Relaxed crystal structures

Ho2SeS2 (Immm), relaxed in r2SCAN+rVV10:
{"group": "Immm", "cell": {"a": 3.989, "b": 5.333, "c": 12.545}, "sites": [["Ho", "4i", 0, 0, 0.161], ["Se", "2b", 0, 0.5, 0.5], ["S", "4j", 0.5, 0, 0.3064]]}

KHoS2 (P63/mmc), relaxed in r2SCAN+rVV10:
{"group": "P6_3/mmc", "cell": {"a": 3.99, "c": 14.588}, "sites": [["K", "2d", "1/3", "2/3", 0.75], ["Ho", "2a", 0, 0, 0], ["S", "4f", "1/3", "2/3", 0.1015]]}

Ho2S3 (Immm), relaxed in r2SCAN+rVV10:
{"group": "Immm", "cell": {"a": 3.897, "b": 5.346, "c": 12.157}, "sites": [["Ho", "4i", 0, 0, 0.1578], ["S", "2b", 0, 0.5, 0.5], ["S", "4j", 0.5, 0, 0.3113]]}

HoCuS2 (P3m1), relaxed in r2SCAN+rVV10:
{"group": "P3m1", "cell": {"a": 3.875, "c": 6.072}, "sites": [["Ho", "1a", 0, 0, 0], ["Cu", "1b", "1/3", "2/3", 0.6097], ["S", "1b", "1/3", "2/3", 0.2345], ["S", "1c", "2/3", "1/3", 0.7275]]}
